Relaxed structures from a DFT study of Si on Ga's site at the As core of the 90° Shockley partial in GaAs (F-43m)

They can include metastable forms and reference structures, such as a clean host or a free molecule. Learned potentials proposed many of the starting structures, and made any amorphous part.

The defect in the dipole's cell (As288Ga287Si, charge -2, net moment 1 μB), relaxed in r2SCAN:
576
Lattice="19.6274 -19.6999 0.0151 21.968 19.6999 -0.0305 0 0 16.0337" pbc="T T T"
As 20.426 -16.832 0.017
Ga 22.714 -15.999 0.016
As 15.649 -13.574 0.014
As 22.618 -13.541 0.011
Ga 17.972 -12.736 0.013
As 10.972 -10.294 0.017
As 17.956 -10.271 0.011
As 24.875 -10.234 0.002
Ga 20.278 -9.446 0.008
As 20.32 -6.986 0.009
As 27.197 -6.986 -0.002
Ga 15.699 -6.155 0.003
Ga 22.639 -6.155 0.005
Ga 29.501 -6.2 0.007
Ga 8.601 -6.123 0.018
As 29.567 -3.761 0.015
As 36.235 -3.785 0.037
As 8.512 -3.665 0.02
As 15.831 -3.696 -0.001
As 22.759 -3.698 0.006
Ga 3.82 -2.868 0.017
Ga 18.192 -2.878 0.004
Ga 25.077 -2.861 0.001
As 38.17 -0.452 -0.013
As 18.528 -0.432 0.004
As 25.36 -0.41 -0.007
Ga 1.125 0.409 0.027
Ga 20.848 0.415 -0.008
Ga 27.683 0.432 -0.012
As 35.387 2.744 0.008
As 21.128 2.865 0.001
As 28.075 2.864 0.014
As 14.354 3.002 -0.007
Ga 16.637 3.75 0.001
Ga 23.456 3.704 0.005
Ga 37.696 3.66 -0.014
As 30.568 6.08 0.015
As 16.707 6.184 0.003
As 23.574 6.16 0
Ga 32.918 6.9 -0.003
Ga 19.001 6.989 -0.003
Ga 25.903 6.98 0.007
As 19.025 9.434 -0.002
As 25.944 9.44 -0.001
Ga 14.431 10.218 0.017
Ga 21.321 10.263 -0.007
Ga 28.273 10.256 0.007
As 14.407 12.65 0.046
As 21.287 12.714 -0.01
As 28.251 12.721 -0.006
Ga 16.687 13.484 0.007
Ga 23.588 13.541 -0.012
As 23.487 15.995 -0.019
Ga 18.851 16.799 -0.009
Ga 31.842 -2.921 0.058
As 32.228 -0.509 0.068
As 3.466 -0.416 0.083
Ga 35.79 0.277 0.071
Ga 7.916 0.399 0.06
Ga 30.481 3.589 0.067
Ga 13.886 0.619 0.275
Ga 11.643 0.611 1.31
Ga 12.181 -6.063 1.944
As 12.245 -3.577 1.855
As 10.964 2.934 1.898
Ga 8.702 7.026 1.946
As 16.96 -16.839 2.012
Ga 19.261 -16.001 2.017
As 19.158 -13.545 2.014
As 26.045 -13.499 1.99
Ga 14.455 -12.769 2.021
Ga 21.463 -12.721 2.012
As 14.461 -10.281 2.011
As 21.434 -10.265 2.01
As 28.311 -10.242 1.987
Ga 30.622 -9.48 1.996
Ga 9.818 -9.41 2.025
Ga 16.794 -9.446 2.018
Ga 23.737 -9.431 2.009
As 30.619 -7.055 1.997
As 16.839 -6.976 2.022
As 23.769 -6.98 2.008
As 9.832 -6.912 2.015
Ga 19.176 -6.16 2.016
Ga 26.076 -6.166 2.002
As 5.036 -3.67 2.029
As 19.304 -3.7 2.024
As 26.169 -3.714 2.001
Ga 21.642 -2.864 2.013
Ga 28.473 -2.91 2.001
Ga 35.136 -2.87 2.037
Ga 14.687 -2.816 1.983
As 28.747 -0.461 1.962
As 34.623 -0.504 2.038
As 21.923 -0.412 2.02
Ga 17.497 0.404 2.037
Ga 24.256 0.433 2.002
Ga 39.295 0.405 1.975
As 4.237 2.873 2.004
As 17.708 2.862 2.006
As 24.596 2.878 2.014
Ga 34.145 3.524 2.011
Ga 20.01 3.693 2.01
Ga 26.961 3.692 2.036
Ga 6.489 3.759 1.964
Ga 13.206 3.825 1.97
As 34.092 6.04 1.999
As 20.123 6.148 2.003
As 13.265 6.244 1.999
As 27.067 6.155 2.014
Ga 29.427 6.929 2.034
Ga 15.571 6.989 2.006
Ga 22.431 6.985 2.006
As 15.582 9.422 2.014
As 22.473 9.442 2
As 29.46 9.421 2.009
Ga 17.874 10.239 2.004
Ga 24.786 10.274 2.002
As 17.843 12.679 2.004
As 24.767 12.733 1.996
Ga 20.123 13.523 1.995
Ga 27.085 13.569 2
As 20.025 15.971 1.987
Ga 22.298 16.812 1.983
As 21.988 19.268 1.986
Ga 32.889 -6.2 2.056
As 32.874 -3.765 2.105
Ga 7.355 -2.793 2.067
As 15.207 -0.404 2.064
Ga 31.107 0.304 2.123
Ga 4.661 0.425 2.071
As 31.695 2.735 2.061
As 7.044 -0.337 2.206
As 11.754 -0.364 3.637
Ga 11.196 -2.755 3.916
Ga 27.673 0.387 3.948
Ga 35.91 0.368 3.869
Ga 9.853 3.811 3.928
As 9.844 6.243 3.942
As 20.43 -16.828 4.023
Ga 22.721 -15.997 4.025
As 15.679 -13.549 4.019
As 22.614 -13.544 4.017
Ga 17.995 -12.723 4.019
Ga 24.905 -12.717 4.01
As 10.98 -10.277 4.026
As 17.972 -10.263 4.017
As 24.867 -10.27 4.01
Ga 27.163 -9.464 3.997
Ga 13.303 -9.401 4.007
Ga 20.29 -9.442 4.015
As 20.331 -6.985 4.015
As 27.167 -7.032 4.004
As 13.325 -6.909 3.986
Ga 29.476 -6.305 3.999
Ga 22.645 -6.152 4.012
Ga 15.682 -6.118 4.025
Ga 8.68 -6.01 4.027
As 29.485 -3.895 3.985
As 36.262 -3.768 4.012
As 22.768 -3.698 4.012
As 15.779 -3.65 4.036
As 8.708 -3.499 4.033
Ga 3.797 -2.876 4.021
Ga 18.162 -2.856 4.027
Ga 25.085 -2.869 4.006
As 3.461 -0.421 4.023
As 25.354 -0.419 4.002
As 38.245 -0.434 3.994
Ga 1.141 0.418 4.004
As 28.14 2.824 4.024
As 35.439 2.818 4.002
As 14.276 2.87 3.959
As 21.135 2.868 4.016
As 7.57 3.003 3.995
Ga 16.572 3.68 4.003
Ga 23.463 3.708 4.016
Ga 37.744 3.69 3.986
As 16.677 6.134 4.006
As 30.595 6.066 4.049
As 23.585 6.169 4.009
Ga 32.937 6.924 4.003
Ga 12.135 7.032 4.001
Ga 18.977 6.957 4.005
Ga 25.915 7 4.011
As 19.014 9.406 4.002
As 12.13 9.459 4.004
As 25.966 9.467 4.004
Ga 14.436 10.231 4.011
Ga 21.309 10.249 4.003
Ga 28.302 10.299 4.004
As 14.419 12.663 4.02
As 21.282 12.702 3.998
As 28.311 12.784 3.997
Ga 16.699 13.495 4.007
Ga 23.579 13.534 3.997
As 23.473 15.986 3.991
Ga 18.881 16.81 3.993
Ga 31.713 -3.016 4.136
As 18.502 -0.411 4.092
Ga 14.052 0.395 4.052
Ga 20.843 0.418 4.054
Ga 30.582 3.56 4.079
Ga 8.076 0.614 4.292
As 31.234 -0.614 4.569
Ga 10.313 0.605 5.333
As 28.957 -0.592 5.776
As 34.905 -0.465 5.903
As 10.936 2.931 5.909
As 16.966 -16.829 6.031
Ga 19.269 -15.999 6.033
As 19.162 -13.541 6.028
As 26.041 -13.497 6.029
Ga 14.505 -12.715 6.021
Ga 21.468 -12.721 6.026
As 21.436 -10.264 6.022
As 14.485 -10.243 6.01
As 28.311 -10.247 6.002
Ga 30.614 -9.46 6.025
Ga 9.819 -9.403 6.028
Ga 16.816 -9.43 6.02
Ga 23.738 -9.434 6.013
As 16.858 -6.969 6.015
As 23.769 -6.983 6.017
As 30.615 -7.033 6.027
As 9.832 -6.909 6.03
Ga 19.193 -6.155 6.02
Ga 26.077 -6.181 6.011
Ga 12.178 -6.06 6.011
As 5.011 -3.698 6.018
As 19.324 -3.7 6.017
As 26.163 -3.734 6.012
As 12.232 -3.571 6.009
Ga 28.471 -2.985 5.973
Ga 21.663 -2.864 6.021
Ga 35.117 -2.93 5.993
Ga 7.316 -2.813 6.018
As 21.99 -0.418 6.034
Ga 24.316 0.433 6.024
Ga 39.345 0.422 5.987
As 4.228 2.879 6.021
As 17.681 2.861 6.016
As 24.614 2.883 6.015
Ga 13.225 3.723 5.973
Ga 19.996 3.685 6.012
Ga 26.977 3.694 5.998
Ga 34.252 3.665 6.018
Ga 6.492 3.761 6.024
As 20.115 6.143 6.01
As 34.154 6.136 6.008
As 13.25 6.173 5.991
As 27.073 6.16 6.01
Ga 8.706 7.014 5.965
Ga 15.55 6.967 6.005
Ga 22.424 6.979 6.008
Ga 29.423 6.962 6.021
As 15.573 9.408 6.009
As 22.468 9.435 6.006
As 29.457 9.443 6.011
Ga 17.871 10.22 6.003
Ga 24.781 10.265 6.005
As 17.851 12.661 5.995
As 24.757 12.721 6
Ga 20.129 13.522 6.002
Ga 27.073 13.548 5.996
As 20.039 15.974 5.995
Ga 22.313 16.821 6.001
As 22.049 19.284 6.006
Ga 32.917 -6.267 6.05
As 32.893 -3.84 6.087
Ga 14.642 -2.786 6.063
As 6.761 -0.401 6.098
Ga 4.48 0.415 6.063
Ga 17.313 0.415 6.087
As 31.92 2.795 6.095
As 14.921 -0.334 6.206
Ga 32.638 0.401 6.292
As 10.203 -0.388 7.64
Ga 10.82 -2.777 7.917
Ga 27.947 0.415 7.928
Ga 35.959 0.366 7.907
Ga 9.867 3.779 7.93
As 20.43 -16.827 8.044
Ga 22.718 -15.994 8.039
As 15.676 -13.543 8.033
As 22.622 -13.536 8.032
Ga 17.995 -12.718 8.035
Ga 24.903 -12.671 8.022
As 10.983 -10.263 8.037
As 17.971 -10.255 8.03
As 24.882 -10.227 8.02
Ga 13.315 -9.426 8.018
Ga 20.291 -9.435 8.028
Ga 27.186 -9.42 8.006
As 13.358 -6.95 7.995
As 20.334 -6.975 8.029
As 27.214 -6.974 8.017
Ga 29.521 -6.177 8.03
Ga 8.602 -6.121 8.036
Ga 15.707 -6.145 8.023
Ga 22.654 -6.146 8.025
As 36.262 -3.806 7.977
As 8.511 -3.663 8.039
As 15.836 -3.688 8.018
As 22.787 -3.687 8.026
As 29.585 -3.724 8.022
Ga 3.826 -2.867 8.04
Ga 18.197 -2.871 8.026
Ga 25.115 -2.853 8.017
As 18.536 -0.427 8.027
As 25.532 -0.413 7.963
As 38.265 -0.443 7.99
Ga 20.861 0.417 8.018
As 35.442 2.808 8.024
As 7.625 2.883 8.004
As 21.129 2.868 8.016
As 28.186 2.864 7.977
As 14.35 3.002 8.009
Ga 30.599 3.616 8.042
Ga 23.458 3.706 8.008
Ga 37.749 3.694 8.016
Ga 16.631 3.754 8.017
As 30.599 6.105 8.017
As 9.836 6.215 7.965
As 16.703 6.188 8.014
As 23.574 6.163 8.013
Ga 32.942 6.943 8.011
Ga 12.132 6.998 7.994
Ga 18.998 6.989 8.013
Ga 25.904 6.983 8.008
As 12.129 9.43 8.005
As 19.025 9.432 8.012
As 25.945 9.443 8.011
Ga 14.436 10.203 8.018
Ga 21.321 10.263 8.01
Ga 28.273 10.261 8.014
As 14.421 12.632 8.036
As 21.292 12.713 8.008
As 28.251 12.726 8.008
Ga 16.705 13.459 7.992
Ga 23.591 13.543 8.008
As 23.494 15.995 8.006
Ga 18.876 16.792 7.995
As 3.483 -0.415 8.115
Ga 1.15 0.417 8.072
Ga 7.913 0.4 8.08
Ga 31.911 -3.019 8.154
Ga 13.881 0.619 8.293
As 32.483 -0.63 8.566
Ga 11.639 0.611 9.328
As 34.738 -0.641 9.758
As 12.245 -3.575 9.874
As 10.962 2.933 9.916
As 16.966 -16.835 10.049
Ga 19.269 -15.996 10.049
As 19.16 -13.541 10.039
As 26.044 -13.497 10.011
Ga 14.46 -12.764 10.038
Ga 21.467 -12.715 10.035
As 14.464 -10.276 10.031
As 21.442 -10.258 10.03
As 28.306 -10.24 10.009
Ga 30.611 -9.475 10.023
Ga 9.819 -9.405 10.047
Ga 16.797 -9.443 10.036
Ga 23.745 -9.421 10.029
As 16.845 -6.972 10.041
As 23.786 -6.969 10.028
As 30.609 -7.045 10.033
As 9.833 -6.909 10.036
Ga 19.183 -6.155 10.034
Ga 12.182 -6.06 9.965
Ga 26.096 -6.147 10.022
As 19.318 -3.694 10.04
As 26.209 -3.692 10.024
Ga 35.138 -3.055 9.99
Ga 21.661 -2.857 10.027
Ga 28.525 -2.888 10.037
Ga 14.686 -2.815 10.001
As 21.988 -0.409 10.017
As 28.87 -0.44 10.015
Ga 24.356 0.424 9.978
Ga 39.285 0.411 10.021
As 4.238 2.874 10.027
As 17.706 2.868 10.021
As 24.616 2.877 10
Ga 34.133 3.543 10.021
Ga 20.009 3.698 10.022
Ga 26.978 3.684 9.986
Ga 6.49 3.761 9.985
Ga 13.204 3.824 9.987
As 34.096 6.052 10.012
As 13.265 6.242 10.016
As 20.121 6.153 10.019
As 27.074 6.151 10.003
Ga 29.426 6.949 10.024
Ga 8.701 7.027 9.967
Ga 15.571 6.985 10.021
Ga 22.43 6.986 10.018
As 15.583 9.415 10.025
As 22.472 9.443 10.017
As 29.458 9.434 10.017
Ga 17.874 10.234 10.016
Ga 24.786 10.272 10.016
As 17.844 12.674 10.01
As 24.767 12.731 10.016
Ga 20.124 13.519 10.011
Ga 27.085 13.567 10.019
As 20.023 15.968 10.004
Ga 22.297 16.813 10.005
As 21.98 19.269 10.019
Ga 32.917 -6.325 10.082
As 5.037 -3.672 10.051
Ga 7.355 -2.794 10.088
As 15.206 -0.403 10.08
Ga 4.666 0.425 10.102
Ga 17.494 0.409 10.051
As 31.684 2.795 10.095
As 32.901 -3.918 10.156
As 7.048 -0.338 10.23
Ga 31.174 0.381 10.335
As 11.755 -0.364 11.655
Ga 11.196 -2.755 11.934
Ga 9.854 3.808 11.945
As 20.436 -16.828 12.048
Ga 22.726 -15.992 12.047
As 15.647 -13.585 12.04
As 22.62 -13.537 12.038
Ga 17.973 -12.743 12.042
Ga 24.911 -12.703 12.029
As 10.977 -10.291 12.046
As 17.961 -10.279 12.036
As 24.881 -10.25 12.029
Ga 13.296 -9.412 12.028
Ga 20.283 -9.448 12.034
Ga 27.178 -9.429 12.019
As 20.333 -6.988 12.032
As 27.201 -6.984 12.028
As 13.324 -6.917 12.005
Ga 29.507 -6.206 12.039
Ga 15.679 -6.122 12.042
Ga 22.65 -6.148 12.029
Ga 8.679 -6.011 12.047
As 29.569 -3.762 12.043
As 36.255 -3.796 12.028
As 22.784 -3.692 12.027
Ga 3.792 -2.879 12.042
Ga 18.162 -2.856 12.038
Ga 25.107 -2.857 12.025
As 38.096 -0.454 11.961
As 3.45 -0.423 12.047
As 25.405 -0.407 12.017
Ga 35.672 0.3 11.982
Ga 1.125 0.413 12.037
Ga 20.861 0.416 12.042
Ga 27.727 0.445 11.979
As 35.366 2.759 12.012
As 14.278 2.87 11.975
As 21.142 2.868 12.021
As 28.088 2.878 12.02
As 7.572 3 12.012
Ga 37.702 3.648 12.016
Ga 16.573 3.683 12.019
Ga 23.472 3.703 12.013
As 16.676 6.138 12.025
As 9.843 6.239 11.96
As 23.588 6.164 12.016
Ga 32.925 6.905 12.026
Ga 12.133 7.026 12.018
Ga 18.976 6.962 12.024
Ga 25.919 6.989 12.013
As 19.009 9.414 12.024
As 12.129 9.45 12.02
As 25.968 9.458 12.015
Ga 14.444 10.193 12.039
Ga 21.307 10.249 12.021
Ga 28.301 10.296 12.02
As 21.275 12.702 12.019
As 28.311 12.781 12.015
Ga 16.699 13.47 12.019
Ga 23.575 13.531 12.016
As 23.466 15.984 12.013
Ga 18.863 16.802 12.002
As 15.779 -3.653 12.051
As 8.708 -3.501 12.053
As 18.513 -0.411 12.094
Ga 14.052 0.395 12.067
Ga 30.482 3.637 12.069
As 30.567 6.111 12.053
As 14.432 12.61 12.063
Ga 31.848 -2.955 12.154
As 32.264 -0.542 12.317
Ga 8.081 0.613 12.313
Ga 10.316 0.604 13.351
As 10.939 2.93 13.926
As 16.941 -16.85 14.047
Ga 19.251 -16.011 14.047
As 19.151 -13.552 14.045
As 26.041 -13.498 14.045
Ga 14.435 -12.798 14.042
Ga 21.46 -12.723 14.042
As 14.451 -10.303 14.026
As 21.435 -10.264 14.039
As 28.308 -10.249 14.018
Ga 16.787 -9.465 14.036
Ga 30.608 -9.466 14.036
Ga 9.817 -9.413 14.048
Ga 23.74 -9.424 14.03
As 16.843 -6.995 14.03
As 23.779 -6.969 14.034
As 30.609 -7.04 14.043
As 9.831 -6.916 14.047
Ga 19.179 -6.17 14.033
Ga 12.177 -6.065 14.027
Ga 26.089 -6.144 14.031
As 5.01 -3.703 14.035
As 19.314 -3.711 14.028
As 26.196 -3.686 14.036
As 12.232 -3.575 14.025
Ga 35.138 -2.981 14.045
Ga 21.653 -2.872 14.028
Ga 28.517 -2.897 14.046
Ga 7.315 -2.815 14.035
As 34.755 -0.586 14.04
As 21.971 -0.423 14.033
As 28.792 -0.411 14.015
Ga 24.287 0.436 14.016
Ga 39.224 0.388 13.994
As 4.233 2.877 14.037
As 17.687 2.861 14.029
As 24.592 2.883 14.029
Ga 34.105 3.454 14.047
Ga 13.229 3.72 13.989
Ga 20.004 3.683 14.023
Ga 26.942 3.708 14.033
Ga 6.494 3.761 14.04
As 34.066 5.992 14.026
As 20.118 6.142 14.025
As 13.254 6.169 14.007
As 27.059 6.167 14.03
Ga 8.705 7.012 13.98
Ga 15.553 6.964 14.031
Ga 22.43 6.973 14.022
As 15.575 9.402 14.047
As 22.469 9.431 14.022
As 29.451 9.444 14.033
Ga 17.867 10.231 14.029
Ga 24.783 10.256 14.02
As 17.836 12.675 14.033
As 24.756 12.714 14.016
Ga 20.116 13.527 14.022
Ga 27.072 13.543 14.014
As 20.014 15.979 14.017
Ga 22.29 16.821 14.015
As 21.971 19.279 14.007
Ga 32.912 -6.293 14.076
As 32.904 -3.888 14.12
Ga 14.642 -2.787 14.078
As 6.761 -0.403 14.114
Ga 4.482 0.413 14.078
Ga 17.319 0.415 14.093
As 31.595 2.666 14.081
Ga 29.408 6.966 14.05
As 14.926 -0.335 14.219
Si 31.092 0.256 14.172
As 10.206 -0.389 15.657
Ga 10.821 -2.779 15.932
Ga 9.869 3.779 15.946
Ga 24.899 -12.676 16.036
Ga 13.302 -9.446 16.031
Ga 27.177 -9.428 16.021
As 13.352 -6.965 16.008
As 7.628 2.882 16.02
As 9.838 6.214 15.979
Ga 12.135 6.995 16.007
As 12.132 9.425 16.013
